Relaxed structures: I4/mmm In(101) on P-3m1 CaI2(0001)

7 cells of In(101) on 4 of CaI2(0001), with [12-1] along [11-20]; the film is strained by +2.2% and +1.6% in the plane and −3.2% along its normal. The learned potential PET-MAD placed the film on the substrate, for up to three pairs of terminations. DFT then relaxed up to 6 Å on each side of the interface, with the rest of the substrate held and the rest of the film rigid, and the same atoms of each slab alone.

The interface (Ca12I24In35), relaxed in r2SCAN+rVV10:
71
Lattice="8.9453 0 0 -4.4726 7.7468 0 0 0 44.8" pbc="T T F"
I 2.234 1.289 6.604
I 6.707 1.289 6.604
I -0.002 5.162 6.604
I 4.471 5.162 6.604
Ca 2.233 3.868 8.37
Ca 6.705 3.868 8.37
Ca -0.004 7.742 8.37
Ca 4.469 7.742 8.37
I -0.001 2.583 10.147
I 4.472 2.583 10.147
I -2.237 6.456 10.147
I 2.236 6.456 10.147
I 2.236 1.291 13.612
I 6.709 1.291 13.612
I 0 5.165 13.612
I 4.473 5.165 13.612
Ca 0 0 15.391
Ca 4.473 0 15.391
Ca -2.236 3.873 15.391
Ca 2.236 3.873 15.391
I 0 2.582 17.17
I 4.473 2.582 17.17
I -2.236 6.456 17.17
I 2.236 6.456 17.17
I 2.239 1.289 20.6
I 6.711 1.287 20.601
I 0 5.163 20.601
I 4.475 5.162 20.601
Ca 2.236 3.872 22.368
Ca 6.709 3.868 22.371
Ca -4.468 7.746 22.369
Ca 0.001 7.744 22.372
I 0.003 2.581 24.144
I 4.47 2.581 24.143
I -2.236 6.45 24.144
I 2.242 6.455 24.142
In -0.269 0.807 27.829
In 2.284 3.054 27.818
In -0.922 4.165 27.824
In 4.839 5.246 27.827
In 5.507 1.932 27.852
In 1.619 6.371 27.869
In -1.544 7.506 27.855
In 6.578 0.633 30.496
In 3.377 1.748 30.479
In 0.185 2.842 30.455
In 5.933 3.958 30.482
In 2.734 5.053 30.483
In -0.468 6.157 30.487
In -3.647 7.272 30.477
In 4.463 0.516 33.104
In 1.269 1.623 33.104
In 7.019 2.729 33.104
In 3.824 3.836 33.104
In 0.63 4.943 33.104
In -2.565 6.049 33.104
In 3.185 7.156 33.104
In 2.537 0.152 35.651
In -0.658 1.258 35.651
In 5.092 2.365 35.651
In 1.897 3.472 35.651
In -1.297 4.579 35.651
In 4.453 5.685 35.651
In 1.259 6.792 35.651
In 6.366 0.904 38.297
In 3.171 2.011 38.297
In -0.024 3.118 38.297
In 5.727 4.225 38.297
In 2.532 5.331 38.297
In -0.663 6.438 38.297
In -3.857 7.545 38.297

The strained slab of I4/mmm In(101) alone (In35), relaxed in r2SCAN+rVV10:
35
Lattice="8.9453 0 0 -4.4726 7.7468 0 0 0 24" pbc="T T F"
In -0.222 0.749 6.741
In 5.529 1.855 6.741
In 2.334 2.962 6.741
In -0.861 4.069 6.741
In 4.89 5.176 6.741
In 1.695 6.282 6.741
In -1.5 7.389 6.741
In 6.664 0.527 9.385
In 3.47 1.634 9.385
In 0.275 2.741 9.385
In 6.026 3.847 9.385
In 2.831 4.954 9.385
In -0.364 6.061 9.385
In -3.559 7.168 9.385
In 4.683 0.248 11.994
In 1.489 1.355 11.994
In 7.239 2.461 11.994
In 4.045 3.568 11.994
In 0.85 4.675 11.994
In -2.345 5.782 11.994
In 3.406 6.888 11.994
In -0.438 0.991 14.541
In 5.312 2.097 14.541
In 2.118 3.204 14.541
In -1.077 4.311 14.541
In 4.673 5.418 14.541
In 1.479 6.524 14.541
In -1.716 7.631 14.541
In 6.586 0.637 17.187
In 3.391 1.743 17.187
In 0.196 2.85 17.187
In 5.947 3.957 17.187
In 2.752 5.064 17.187
In -0.443 6.17 17.187
In -3.637 7.277 17.187
